Relaxed point defects in ZnHfN2 (P3m1)

Each is one defect in a periodic cell, named by the atoms that it adds and removes. Nearby atoms may have rearranged, and its site needn't be the most stable one. Unless it was free, the lattice is the bulk crystal's, which may come from another functional.

Cu in place of one Hf atom (CuHf17N36Zn18, charge -3), loosely relaxed in r2SCAN:
72
Lattice="9.7379 0 0 4.869 8.4333 0 0 0 10.5617" pbc="T T T"
Zn 4.871 2.792 0.022
Zn 6.511 5.634 0.02
Zn 12.971 5.635 0.02
Zn 9.741 0.156 0.082
Zn 8.251 2.736 0.083
Zn 11.226 2.733 0.083
N 1.745 0.874 0.926
N 8.007 0.877 0.924
N 9.742 3.891 0.925
N 4.872 0.928 0.996
N 3.248 3.754 1.013
N 6.503 3.755 1.01
N 4.877 6.572 1.008
N 8.134 6.574 0.991
N 11.351 6.573 0.995
Hf 3.167 1.873 2.342
Hf 6.564 1.871 2.34
Hf 8.146 4.626 2.338
Hf 11.322 4.624 2.339
Hf 9.735 7.499 2.3
Hf 6.453 7.553 2.339
Hf 13.014 7.558 2.339
Hf 4.861 4.68 2.385
Cu 9.749 1.874 3.231
N 3.25 0.001 3.328
N 6.49 0.001 3.329
N 4.872 2.799 3.303
N 6.496 5.628 3.311
N 9.74 5.632 3.326
N 12.975 5.634 3.303
N 1.741 2.887 3.402
N 8 2.88 3.394
N 4.866 8.301 3.396
Zn 3.239 0.005 5.246
Zn 6.51 0.005 5.246
Zn 4.874 2.805 5.227
Zn 3.25 5.624 5.227
Zn 6.502 5.623 5.232
Zn 9.743 5.608 5.244
Zn 0.007 0.006 5.286
Zn 1.622 2.808 5.292
Zn 8.127 2.81 5.284
N 1.632 0.943 6.336
N 8.124 0.946 6.338
N 4.879 0.957 6.295
N 3.264 3.761 6.338
N 6.493 3.76 6.339
N 9.746 3.759 6.336
N 4.879 6.557 6.339
N 8.115 6.561 6.294
N 11.382 6.561 6.295
Hf 9.725 7.488 7.596
Hf 3.231 1.87 7.659
Hf 6.484 1.869 7.655
Hf 9.725 1.866 7.682
Hf 4.859 4.677 7.653
Hf 8.101 4.67 7.659
Hf 11.35 4.67 7.659
Hf 6.474 7.487 7.658
Hf 12.976 7.489 7.655
N 0.001 0.001 8.641
N 1.625 2.812 8.643
N 4.869 2.806 8.625
N 8.115 2.812 8.642
N 6.498 5.626 8.625
N 9.738 5.642 8.575
N 12.98 5.625 8.624
N 8.131 8.425 8.575
N 11.345 8.424 8.575
Zn 9.741 5.66 10.524
Zn 8.146 8.42 10.524
Zn 11.341 8.423 10.524

Cu in place of one Hf atom (CuHf17N36Zn18, charge -1, atomic moments summing to 1.7 μB), loosely relaxed in r2SCAN:
72
Lattice="9.7379 0 0 4.869 8.4333 0 0 0 10.5617" pbc="T T T"
Zn 9.739 0.087 0.041
Zn 4.874 2.806 0.011
Zn 8.193 2.769 0.039
Zn 11.289 2.771 0.034
Zn 6.506 5.631 0.01
Zn 12.985 5.629 0.012
N 1.682 0.912 0.997
N 4.874 0.936 1.016
N 8.074 0.917 1.001
N 3.247 3.75 1.034
N 6.507 3.757 1.038
N 9.743 3.816 0.997
N 4.882 6.573 1.041
N 8.134 6.573 1.018
N 11.361 6.568 1.017
Hf 3.194 1.863 2.357
Hf 6.521 1.862 2.353
Hf 8.131 4.646 2.357
Hf 11.329 4.644 2.355
Hf 4.856 4.673 2.384
Hf 6.469 7.531 2.357
Hf 9.735 7.494 2.367
Hf 12.988 7.524 2.355
Cu 9.733 1.872 2.51
N 3.25 0.001 3.342
N 6.498 0.005 3.346
N 4.872 2.8 3.332
N 6.498 5.63 3.331
N 9.739 5.626 3.34
N 12.977 5.633 3.333
N 9.735 0.005 3.358
N 1.627 2.815 3.361
N 8.113 2.811 3.359
Zn 3.244 0.005 5.272
Zn 6.504 0.005 5.277
Zn 9.741 0.016 5.273
Zn 4.872 2.803 5.266
Zn 8.128 2.806 5.274
Zn 11.352 2.805 5.276
Zn 6.503 5.627 5.267
Zn 9.743 5.616 5.271
Zn 12.981 5.626 5.267
N 1.632 0.944 6.327
N 4.878 0.949 6.315
N 8.127 0.947 6.331
N 3.254 3.755 6.323
N 6.503 3.753 6.325
N 9.746 3.757 6.328
N 4.877 6.572 6.324
N 8.123 6.566 6.312
N 11.373 6.566 6.315
Hf 9.73 7.492 7.626
Hf 3.232 1.871 7.657
Hf 6.486 1.865 7.659
Hf 9.732 1.867 7.663
Hf 4.859 4.679 7.651
Hf 8.103 4.675 7.658
Hf 11.353 4.673 7.657
Hf 6.477 7.491 7.658
Hf 12.975 7.491 7.659
N 0 0.002 8.638
N 1.625 2.814 8.636
N 4.871 2.814 8.626
N 8.117 2.813 8.636
N 3.249 5.624 8.627
N 6.492 5.624 8.626
N 9.739 5.63 8.611
N 8.121 8.432 8.612
N 11.357 8.431 8.617
Zn 9.745 5.665 10.547
Zn 8.158 8.418 10.548
Zn 11.325 8.412 10.553

Cu in place of one Hf atom (CuHf17N36Zn18, charge +1), loosely relaxed in r2SCAN:
72
Lattice="9.7379 0 0 4.869 8.4333 0 0 0 10.5617" pbc="T T T"
Zn 11.255 2.712 0.013
N 1.806 0.851 0.896
N 4.962 0.938 0.992
N 3.214 3.743 1.021
N 6.492 3.718 1.023
N 9.708 3.858 0.962
N 4.822 6.552 0.989
N 8.08 6.584 1.038
N 11.341 6.607 0.974
Hf 3.104 1.892 2.325
Hf 11.276 4.589 2.347
Hf 12.846 7.346 2.335
Hf 6.531 7.497 2.274
Hf 4.806 4.714 2.372
Hf 8.07 4.71 2.398
Hf 9.693 7.508 2.401
N 9.309 0.589 2.482
Hf 6.364 1.953 2.453
Cu 9.524 2.382 2.487
N 3.198 0.013 3.321
N 6.474 0.009 3.299
N 4.808 2.82 3.343
N 9.718 5.641 3.331
N 12.932 5.562 3.34
N 6.435 5.664 3.318
N 1.643 2.84 3.359
N 7.914 2.921 3.412
N 4.73 8.182 3.47
Zn 6.544 0.004 5.244
Zn 3.259 0.023 5.256
Zn 1.627 2.815 5.271
Zn 4.853 2.822 5.286
Zn 8.142 2.794 5.297
Zn 3.252 5.619 5.275
Zn 6.485 5.619 5.254
Zn 9.767 5.602 5.26
Zn 0.064 0.045 5.364
N 4.893 0.949 6.281
N 8.149 0.943 6.311
N 1.647 0.953 6.319
N 3.254 3.755 6.321
N 6.493 3.762 6.32
N 9.748 3.753 6.315
N 4.886 6.57 6.311
N 8.12 6.563 6.283
N 11.381 6.568 6.288
Hf 3.234 1.871 7.646
Hf 6.472 1.875 7.629
Hf 4.861 4.671 7.641
Hf 8.11 4.687 7.601
Hf 11.353 4.669 7.647
Hf 6.504 7.474 7.619
Hf 9.731 7.481 7.567
Hf 12.986 7.478 7.639
Hf 9.734 1.88 7.674
N 0.008 -0.001 8.622
N 1.626 2.811 8.629
N 4.877 2.808 8.616
N 8.112 2.816 8.618
N 6.505 5.624 8.613
N 9.736 5.635 8.59
N 12.983 5.624 8.599
N 8.139 8.423 8.563
N 11.365 8.432 8.575
Zn 11.049 8.274 10.424
Zn 3.346 0.008 10.487
Zn 8.134 3.195 10.476
Zn 3.213 5.552 10.519
Zn 6.449 5.592 10.539
Zn 9.72 5.678 10.524
Zn 5.231 8.286 10.479
Zn 4.834 2.798 10.552

Cu in place of one Hf atom (CuHf17N36Zn18, charge +3), loosely relaxed in r2SCAN:
72
Lattice="9.7379 0 0 4.869 8.4333 0 0 0 10.5617" pbc="T T T"
N 1.752 0.856 0.91
N 4.937 0.946 1.006
N 3.213 3.744 1.025
N 6.47 3.742 1.03
N 9.698 3.848 1.001
N 4.824 6.616 1.02
N 8.124 6.568 1.027
N 11.355 6.61 0.977
Hf 12.851 7.297 2.249
Hf 6.637 7.437 2.163
Hf 3.112 1.871 2.318
Hf 11.29 4.604 2.327
Hf 6.355 1.961 2.449
Hf 4.84 4.691 2.358
Hf 8.087 4.688 2.429
Hf 9.736 7.52 2.445
Cu 9.636 2.418 2.491
N 9.486 0.676 2.753
N 3.193 0 3.313
N 6.564 0.021 3.275
N 4.791 2.821 3.334
N 9.736 5.64 3.332
N 12.938 5.631 3.313
N 6.446 5.674 3.307
N 11.373 2.843 3.354
N 7.957 2.873 3.388
N 4.834 8.294 3.59
Zn 6.527 0.004 5.242
Zn 3.247 0.001 5.258
Zn 4.846 2.806 5.283
Zn 8.118 2.786 5.298
Zn 11.341 2.805 5.281
Zn 6.476 5.62 5.25
Zn 9.752 5.597 5.269
Zn 12.953 5.619 5.279
Zn 0.012 0.012 5.524
N 1.634 0.941 6.296
N 4.878 0.943 6.27
N 8.125 0.941 6.311
N 9.737 3.745 6.306
N 3.24 3.753 6.291
N 6.481 3.756 6.295
N 4.868 6.545 6.301
N 8.106 6.556 6.282
N 11.366 6.565 6.277
Hf 3.216 1.867 7.626
Hf 6.46 1.871 7.62
Hf 4.846 4.664 7.618
Hf 8.093 4.671 7.585
Hf 11.338 4.661 7.641
Hf 6.498 7.469 7.631
Hf 9.72 7.479 7.559
Hf 9.723 1.886 7.695
Hf 12.954 7.463 7.662
N 4.857 2.799 8.599
N 8.095 2.813 8.623
N 11.355 2.811 8.63
N 6.49 5.614 8.603
N 9.722 5.627 8.586
N 12.974 5.61 8.604
N 8.124 8.421 8.566
N 11.347 8.429 8.58
N 14.595 8.422 8.603
Zn 5.234 8.296 10.43
Zn 11.02 8.302 10.416
Zn 3.341 0.042 10.471
Zn 4.823 2.801 10.518
Zn 8.112 3.228 10.457
Zn 3.217 5.513 10.498
Zn 6.427 5.566 10.504
Zn 9.705 5.694 10.498
Zn 11.264 2.723 10.559

Cu in place of one Hf atom (CuHf17N36Zn18, charge -2, atomic moments summing to 0.9 μB), loosely relaxed in r2SCAN:
72
Lattice="9.7379 0 0 4.869 8.4333 0 0 0 10.5617" pbc="T T T"
Zn 4.872 2.81 0.009
Zn 6.492 5.623 0.013
Zn 12.984 5.627 0.011
Zn 9.751 0.15 0.076
Zn 8.254 2.745 0.074
Zn 11.234 2.738 0.07
N 1.752 0.876 0.936
N 9.747 3.895 0.935
N 4.878 0.941 1.014
N 8.028 0.89 0.962
N 3.251 3.755 1.025
N 6.501 3.752 1.019
N 4.874 6.571 1.019
N 8.137 6.575 1.002
N 11.364 6.571 1.015
Hf 3.177 1.862 2.311
Hf 6.539 1.871 2.32
Hf 11.317 4.631 2.311
Hf 8.139 4.654 2.315
Hf 6.476 7.533 2.316
Hf 9.749 7.504 2.333
Hf 13.005 7.538 2.323
Hf 4.855 4.677 2.395
Cu 9.658 1.829 3.155
N 3.25 0.006 3.324
N 6.506 0.01 3.333
N 4.862 2.798 3.314
N 6.5 5.629 3.312
N 9.743 5.627 3.323
N 12.968 5.626 3.314
N 11.362 2.814 3.369
N 8.046 2.882 3.39
N 4.894 8.341 3.39
Zn 4.878 2.795 5.241
Zn 6.508 5.629 5.239
Zn 12.979 5.632 5.242
Zn 3.239 0.007 5.25
Zn 6.516 0.009 5.256
Zn 1.656 2.828 5.284
Zn 8.1 2.84 5.302
Zn 9.744 5.609 5.251
Zn 4.887 8.406 5.302
N 1.633 0.943 6.329
N 8.128 0.947 6.331
N 4.88 0.955 6.3
N 3.261 3.758 6.322
N 6.492 3.761 6.338
N 9.746 3.759 6.331
N 4.878 6.555 6.335
N 8.117 6.563 6.297
N 11.38 6.563 6.301
Hf 4.856 4.677 7.647
Hf 9.731 7.493 7.599
Hf 3.228 1.875 7.659
Hf 6.488 1.863 7.663
Hf 9.727 1.864 7.667
Hf 8.104 4.675 7.666
Hf 11.354 4.667 7.66
Hf 6.477 7.49 7.664
Hf 12.976 7.494 7.663
N 0.002 0.002 8.646
N 4.871 2.809 8.62
N 8.118 2.813 8.644
N 11.359 2.81 8.643
N 6.493 5.624 8.625
N 9.743 5.642 8.58
N 12.981 5.627 8.622
N 8.132 8.429 8.58
N 11.348 8.426 8.598
Zn 9.743 5.666 10.521
Zn 8.153 8.418 10.521
Zn 11.348 8.425 10.539

Cu in place of one Hf atom (CuHf17N36Zn18, atomic moments summing to 0.9 μB), loosely relaxed in r2SCAN:
72
Lattice="9.7379 0 0 4.869 8.4333 0 0 0 10.5617" pbc="T T T"
Zn 9.739 0.066 0.031
Zn 4.873 2.804 0.001
Zn 8.189 2.784 0.022
Zn 11.302 2.792 0.021
Zn 3.257 5.622 0.004
Zn 6.5 5.628 0.004
N 1.643 0.937 1.027
N 4.875 0.929 1.016
N 8.094 0.926 1.007
N 3.25 3.747 1.039
N 6.508 3.747 1.037
N 9.749 3.828 0.983
N 4.878 6.569 1.044
N 8.132 6.573 1.027
N 11.366 6.577 1.018
Hf 3.189 1.864 2.373
Hf 6.549 1.865 2.373
Hf 8.136 4.637 2.354
Hf 11.331 4.634 2.361
Hf 4.869 4.663 2.381
Hf 6.471 7.522 2.375
Hf 9.735 7.492 2.392
Hf 12.996 7.517 2.378
Cu 9.753 1.857 2.452
N 3.252 -0.001 3.348
N 6.496 0.001 3.349
N 4.878 2.79 3.33
N 8.156 2.793 3.348
N 6.508 5.625 3.332
N 9.741 5.62 3.34
N 12.977 5.627 3.329
N 0.001 0 3.365
N 11.35 2.807 3.362
Zn 3.237 0.003 5.281
Zn 6.504 0.004 5.282
Zn 9.736 0.024 5.282
Zn 4.87 2.797 5.269
Zn 8.132 2.802 5.271
Zn 11.344 2.8 5.282
Zn 6.502 5.626 5.272
Zn 9.742 5.611 5.274
Zn 12.983 5.622 5.27
N 1.629 0.941 6.327
N 4.873 0.942 6.315
N 8.123 0.941 6.333
N 3.251 3.749 6.316
N 6.502 3.746 6.314
N 9.744 3.754 6.331
N 4.877 6.568 6.324
N 8.122 6.563 6.315
N 11.369 6.563 6.31
Hf 9.732 7.492 7.622
Hf 3.231 1.869 7.66
Hf 6.486 1.87 7.659
Hf 9.732 1.864 7.667
Hf 4.86 4.678 7.653
Hf 8.104 4.671 7.655
Hf 11.354 4.674 7.654
Hf 6.476 7.492 7.662
Hf 12.975 7.485 7.66
N 1.624 2.813 8.632
N 4.869 2.811 8.623
N 8.117 2.809 8.632
N 3.249 5.618 8.627
N 6.491 5.622 8.626
N 9.736 5.628 8.609
N 8.119 8.428 8.622
N 11.357 8.43 8.619
N 14.604 8.43 8.637
Zn 9.753 5.668 10.536
Zn 8.176 8.405 10.549
Zn 11.318 8.403 10.546

Cu in place of one Hf atom (CuHf17N36Zn18, charge +2, atomic moments summing to 0.8 μB), loosely relaxed in r2SCAN:
72
Lattice="9.7379 0 0 4.869 8.4333 0 0 0 10.5617" pbc="T T T"
Zn 11.26 2.717 0.003
N 1.777 0.855 0.902
N 4.951 0.942 0.997
N 3.212 3.744 1.021
N 6.477 3.735 1.026
N 9.703 3.857 0.973
N 4.821 6.588 1.009
N 8.1 6.575 1.035
N 11.355 6.614 0.979
Hf 6.592 7.463 2.216
Hf 3.102 1.887 2.324
Hf 11.282 4.595 2.34
Hf 12.858 7.326 2.294
Hf 4.824 4.698 2.361
Hf 8.078 4.696 2.413
Hf 9.716 7.514 2.428
Hf 6.359 1.953 2.452
Cu 9.583 2.407 2.475
N 9.394 0.63 2.625
N 3.195 0.01 3.319
N 6.521 0.013 3.293
N 4.8 2.821 3.339
N 9.725 5.637 3.334
N 12.934 5.607 3.324
N 6.444 5.666 3.314
N 11.378 2.845 3.365
N 7.946 2.888 3.398
N 4.793 8.242 3.528
Zn 6.529 0.001 5.246
Zn 3.249 0.01 5.258
Zn 4.848 2.813 5.283
Zn 8.127 2.789 5.298
Zn 11.352 2.809 5.281
Zn 6.479 5.619 5.252
Zn 9.759 5.599 5.265
Zn 12.97 5.617 5.275
Zn 0.034 0.019 5.447
N 1.64 0.946 6.305
N 4.884 0.946 6.274
N 8.135 0.94 6.304
N 9.742 3.75 6.311
N 3.25 3.756 6.305
N 6.484 3.76 6.306
N 4.875 6.554 6.303
N 8.11 6.559 6.28
N 11.372 6.565 6.281
Hf 3.226 1.867 7.636
Hf 6.468 1.87 7.623
Hf 4.85 4.668 7.636
Hf 8.101 4.681 7.593
Hf 11.346 4.666 7.644
Hf 6.501 7.47 7.626
Hf 9.721 7.481 7.565
Hf 12.968 7.472 7.65
Hf 9.727 1.88 7.682
N 4.869 2.802 8.608
N 8.102 2.815 8.618
N 11.358 2.81 8.629
N 6.496 5.619 8.61
N 9.73 5.632 8.59
N 12.977 5.62 8.606
N 4.867 8.424 8.611
N 8.128 8.422 8.569
N 11.352 8.429 8.578
Zn 5.236 8.288 10.449
Zn 11.041 8.289 10.421
Zn 3.344 0.022 10.483
Zn 4.827 2.799 10.534
Zn 8.119 3.223 10.459
Zn 3.22 5.534 10.51
Zn 6.437 5.584 10.521
Zn 9.717 5.687 10.511

One interstitial Cl atom (ClHf18N36Zn18, charge -1), loosely relaxed in r2SCAN:
73
Lattice="9.7379 0 0 4.869 8.4333 0 0 0 10.5617" pbc="T T T"
Zn 11.364 2.845 0.07
N 1.628 0.936 1.046
N 4.907 0.977 0.965
N 8.091 0.98 0.963
N 3.258 3.761 1.046
N 6.497 3.783 1.029
N 9.74 3.765 1.048
N 11.365 6.547 0.971
N 4.89 6.562 1.022
N 8.108 6.56 1.021
Hf 9.764 7.454 2.235
Hf 12.943 7.451 2.24
Hf 3.266 1.87 2.324
Hf 9.695 1.869 2.319
Hf 4.869 4.675 2.348
Hf 6.484 1.855 2.375
Hf 11.349 4.636 2.432
Hf 8.1 4.67 2.351
Hf 6.478 7.495 2.434
N 3.426 0.033 3.173
N 9.557 0.031 3.171
N 4.877 2.815 3.34
N 8.107 2.813 3.341
N 6.493 5.583 3.319
N 9.742 5.626 3.329
N 12.977 5.625 3.327
N 11.363 8.42 3.312
N 1.623 2.77 3.367
Cl 6.495 8.102 4.874
Zn 8.731 8.315 5.077
Zn 13.997 8.304 5.077
Zn 1.632 2.782 5.328
Zn 4.833 2.86 5.29
Zn 8.157 2.857 5.29
Zn 6.483 5.545 5.266
Zn 9.785 5.588 5.278
Zn 12.945 5.579 5.277
Zn 11.364 8.432 5.27
N 4.904 0.994 6.309
N 8.095 0.993 6.309
N 3.247 3.785 6.338
N 6.502 3.786 6.307
N 9.749 3.786 6.343
N 4.752 6.533 6.345
N 11.368 6.592 6.313
N 8.248 6.54 6.355
N 1.628 1.242 6.694
Hf 6.489 7.62 7.476
Hf 6.488 1.928 7.644
Hf 9.774 1.939 7.748
Hf 11.354 4.731 7.66
Hf 4.867 4.756 7.676
Hf 8.108 4.754 7.669
Hf 9.717 7.509 7.693
Hf 12.988 7.509 7.69
Hf 3.205 1.933 7.758
N 3.243 0.014 8.632
N 6.496 0.049 8.599
N 9.742 0.016 8.622
N 4.923 2.889 8.638
N 8.065 2.886 8.638
N 6.493 5.732 8.577
N 11.365 2.954 8.746
N 9.747 5.659 8.653
N 12.979 5.662 8.653
Zn 6.498 0.083 10.506
Zn 6.495 5.672 10.512
Zn 4.894 8.419 10.546
Zn 4.913 2.832 10.553
Zn 8.073 2.832 10.551
Zn 3.232 5.577 10.56
Zn 9.755 5.579 10.56
Zn 8.092 8.422 10.554

One interstitial Cl atom (ClHf18N36Zn18, charge +1), loosely relaxed in r2SCAN:
73
Lattice="9.7379 0 0 4.869 8.4333 0 0 0 10.5617" pbc="T T T"
Zn 9.747 0.018 0.011
Zn 6.509 5.626 0.023
Zn 12.979 5.623 0.031
N 1.66 0.969 0.986
N 4.878 0.96 1.038
N 8.101 0.969 0.985
N 3.258 3.746 1.003
N 6.497 3.744 0.999
N 9.748 3.773 0.962
N 4.876 6.575 1.013
N 8.144 6.599 1.003
N 11.353 6.598 1.008
Hf 9.731 1.906 2.242
Hf 4.862 4.672 2.317
Hf 8.124 4.676 2.288
Hf 11.342 4.678 2.294
Hf 6.508 7.513 2.29
Hf 12.957 7.511 2.301
Hf 3.24 1.883 2.368
Hf 6.488 1.876 2.37
Hf 9.736 7.51 2.377
N 9.745 0.076 3.183
N 6.533 5.606 3.223
N 12.95 5.606 3.24
N 3.233 0.012 3.331
N 6.511 0.011 3.339
N 4.875 2.829 3.331
N 8.134 2.827 3.319
N 11.346 2.828 3.319
N 9.741 5.626 3.32
Zn 9.74 0.757 5.04
Zn 6.91 5.415 5.099
Zn 12.581 5.419 5.119
Cl 4.905 6.92 5.125
Zn 3.212 0.027 5.268
Zn 6.539 0.019 5.276
Zn 4.866 2.864 5.267
Zn 8.101 2.889 5.262
Zn 11.382 2.887 5.261
Zn 9.739 5.649 5.26
N 1.614 0.997 6.305
N 4.874 0.972 6.29
N 8.137 0.996 6.311
N 3.253 3.803 6.303
N 6.491 3.813 6.301
N 9.742 3.802 6.314
N 8.091 6.59 6.297
N 11.386 6.587 6.306
N 4.836 6.51 6.728
Hf 3.23 1.895 7.614
Hf 6.473 1.892 7.604
Hf 9.727 7.531 7.608
Hf 9.726 1.891 7.68
Hf 8.108 4.706 7.679
Hf 11.34 4.702 7.679
Hf 6.497 7.517 7.745
Hf 4.859 4.669 7.765
Hf 12.953 7.507 7.769
N 3.267 0.039 8.606
N 6.45 0.048 8.611
N 4.86 2.776 8.617
N 8.102 2.839 8.597
N 11.365 2.841 8.604
N 9.734 5.668 8.602
N 9.737 0.051 8.659
N 6.514 5.643 8.672
N 12.958 5.635 8.682
Zn 3.29 0.041 10.541
Zn 6.465 0.044 10.547
Zn 1.667 2.818 10.524
Zn 8.082 2.817 10.518
Zn 9.746 5.676 10.53
Zn 4.875 2.797 10.55

One interstitial Cl atom (ClHf18N36Zn18, atomic moments summing to 0.8 μB), loosely relaxed in r2SCAN:
73
Lattice="9.7379 0 0 4.869 8.4333 0 0 0 10.5617" pbc="T T T"
Zn 4.909 2.83 0.001
Zn 8.097 8.415 -0.001
Zn 11.363 2.819 0.055
N 1.629 0.933 1.038
N 4.903 0.969 0.975
N 8.093 0.97 0.973
N 3.257 3.751 1.039
N 6.498 3.778 1.033
N 9.741 3.754 1.041
N 4.891 6.549 1.013
N 8.108 6.548 1.012
N 11.365 6.547 0.967
Hf 9.76 7.452 2.238
Hf 12.943 7.45 2.238
Hf 3.262 1.86 2.331
Hf 9.699 1.859 2.325
Hf 6.48 1.857 2.377
Hf 11.349 4.638 2.407
Hf 4.866 4.676 2.358
Hf 8.097 4.675 2.361
Hf 6.478 7.496 2.412
N 3.389 0.001 3.184
N 14.46 8.431 3.178
N 4.871 2.81 3.34
N 8.111 2.808 3.338
N 6.491 5.621 3.339
N 9.743 5.621 3.326
N 12.978 5.621 3.323
N 11.363 8.416 3.316
N 1.622 2.777 3.354
Cl 6.486 8.379 5.036
Zn 13.965 8.232 5.058
Zn 8.754 8.252 5.062
Zn 4.836 2.857 5.283
Zn 8.156 2.853 5.281
Zn 11.371 2.901 5.3
Zn 6.486 5.592 5.276
Zn 9.779 5.588 5.27
Zn 12.949 5.578 5.268
Zn 11.362 8.429 5.268
N 4.889 0.986 6.313
N 8.116 0.984 6.315
N 3.257 3.791 6.34
N 6.504 3.785 6.302
N 9.74 3.791 6.346
N 4.777 6.537 6.324
N 8.221 6.549 6.334
N 11.37 6.59 6.318
N 1.637 1.307 6.664
Hf 6.49 7.59 7.535
Hf 6.488 1.919 7.622
Hf 4.867 4.749 7.648
Hf 8.109 4.748 7.645
Hf 11.354 4.72 7.659
Hf 9.726 7.502 7.695
Hf 12.983 7.503 7.693
Hf 3.265 1.931 7.788
Hf 9.714 1.934 7.773
N 3.249 0.012 8.635
N 6.496 0.046 8.596
N 9.742 0.015 8.625
N 4.929 2.886 8.638
N 8.062 2.883 8.637
N 9.746 5.648 8.643
N 12.982 5.649 8.643
N 6.494 5.737 8.571
N 11.364 2.898 8.708
Zn 6.495 0.076 10.508
Zn 6.496 5.655 10.512
Zn 8.078 2.829 10.56
Zn 3.241 5.574 10.557
Zn 9.748 5.577 10.558
Zn 4.891 8.414 10.555

One interstitial Ag atom (AgHf18N36Zn18, charge +1), loosely relaxed in r2SCAN:
73
Lattice="9.7379 0 0 4.869 8.4333 0 0 0 10.5617" pbc="T T T"
Zn 6.528 0.061 0.039
Zn 9.709 0.057 0.038
Zn 6.129 5.431 0.032
Zn 10.071 5.452 0.045
Zn 4.88 2.843 0.068
Zn 8.114 2.827 0.059
Zn 11.358 2.843 0.071
Zn 12.982 5.631 0.071
N 8.12 0.979 1.087
N 3.253 3.78 1.116
N 6.488 3.768 1.087
N 9.754 3.769 1.097
N 8.135 6.525 1.084
N 4.848 6.595 1.067
N 11.392 6.594 1.067
N 1.485 1.036 1.177
N 5.02 1.036 1.18
Hf 6.484 7.54 2.337
Hf 9.72 7.54 2.336
Hf 8.102 4.731 2.392
Hf 12.967 7.53 2.409
Hf 3.232 1.905 2.453
Hf 6.485 1.9 2.461
Hf 9.726 1.894 2.451
Hf 4.851 4.702 2.491
Hf 11.354 4.705 2.49
N 3.245 0.017 3.339
N 6.495 0.015 3.385
N 9.734 0.007 3.378
N 4.857 2.852 3.435
N 8.114 2.88 3.404
N 11.364 2.856 3.434
N 6.488 5.677 3.361
N 9.734 5.676 3.362
N 12.982 5.661 3.414
Zn 3.241 0.026 5.256
Zn 6.539 0.037 5.292
Zn 9.687 0.042 5.285
Zn 4.872 2.831 5.348
Zn 8.115 2.799 5.31
Zn 11.357 2.838 5.349
Zn 6.487 5.626 5.272
Zn 9.735 5.625 5.272
Zn 12.982 5.652 5.337
N 1.611 0.972 6.33
N 4.881 0.967 6.337
N 4.856 6.574 6.343
N 8.115 6.561 6.291
N 11.371 6.576 6.348
N 8.118 0.97 6.366
N 3.251 3.78 6.41
N 6.488 3.778 6.366
N 9.741 3.783 6.375
Hf 6.42 7.54 7.519
Hf 9.777 7.535 7.523
Hf 8.093 4.648 7.576
Hf 3.227 1.88 7.698
Hf 6.481 1.886 7.717
Hf 9.726 1.884 7.719
Hf 4.845 4.7 7.697
Hf 11.356 4.704 7.709
Hf 12.966 7.519 7.716
N 8.105 8.363 8.487
N 0.007 0.012 8.653
N 6.47 0.015 8.654
N 4.867 2.84 8.672
N 8.111 2.844 8.665
N 11.354 2.841 8.677
N 12.983 5.645 8.685
N 6.533 5.685 8.688
N 9.684 5.675 8.685
Zn 8.101 6.652 9.687
Ag 3.26 0.608 10.5

One interstitial Ag atom (AgHf18N36Zn18, charge +3), loosely relaxed in r2SCAN:
73
Lattice="9.7379 0 0 4.869 8.4333 0 0 0 10.5617" pbc="T T T"
Zn 7.774 2.595 0.017
Zn 4.94 2.788 0.038
Zn 3.308 5.635 0.011
Zn 6.509 5.608 0.026
Zn 9.765 5.99 0.025
Zn 4.894 8.398 0.008
Zn 8.162 8.4 0.041
Zn 11.374 8.426 0.049
N 1.633 0.82 1.124
N 4.888 0.939 1.105
N 8.126 0.907 1.064
N 6.497 3.739 1.074
N 3.389 3.808 1.142
N 9.717 3.789 1.067
N 4.901 6.55 1.061
N 8.136 6.575 1.084
N 11.401 6.576 1.064
Hf 9.757 1.852 2.358
Hf 4.906 4.662 2.45
Hf 8.16 4.654 2.371
Hf 11.382 4.659 2.364
Hf 6.528 7.471 2.428
Hf 13.001 7.473 2.406
Hf 3.296 1.843 2.48
Hf 6.513 1.84 2.485
Hf 9.773 7.49 2.479
N 1.641 2.802 3.328
N 4.905 2.79 3.43
N 8.156 2.798 3.354
N 3.267 5.613 3.365
N 6.535 5.601 3.385
N 9.773 5.6 3.356
N 4.89 8.428 3.354
N 8.15 8.415 3.421
N 11.397 8.415 3.416
Zn 1.664 2.788 5.249
Zn 4.915 2.802 5.347
Zn 8.124 2.812 5.269
Zn 3.327 5.636 5.28
Zn 6.503 5.623 5.304
Zn 9.747 5.618 5.271
Zn 4.902 8.361 5.271
Zn 8.141 8.402 5.342
Zn 11.393 8.417 5.338
N 1.647 0.912 6.316
N 8.125 0.92 6.333
N 3.276 3.74 6.324
N 9.748 3.744 6.283
N 4.896 6.548 6.345
N 11.381 6.551 6.34
N 4.897 0.923 6.393
N 6.522 3.734 6.352
N 8.145 6.544 6.356
Hf 9.743 1.787 7.495
Hf 11.419 4.696 7.5
Hf 8.081 4.685 7.569
Hf 3.27 1.842 7.659
Hf 6.5 1.841 7.692
Hf 4.879 4.668 7.703
Hf 6.499 7.47 7.704
Hf 9.754 7.473 7.701
Hf 13.001 7.463 7.71
N 11.303 2.825 8.513
N 0.019 0.004 8.636
N 3.246 5.589 8.638
N 6.523 5.597 8.649
N 4.892 2.793 8.658
N 8.19 2.814 8.675
N 9.766 5.546 8.676
N 8.137 8.417 8.66
N 11.38 8.416 8.671
Zn 9.808 3.685 9.665
Ag 2.208 2.532 10.476
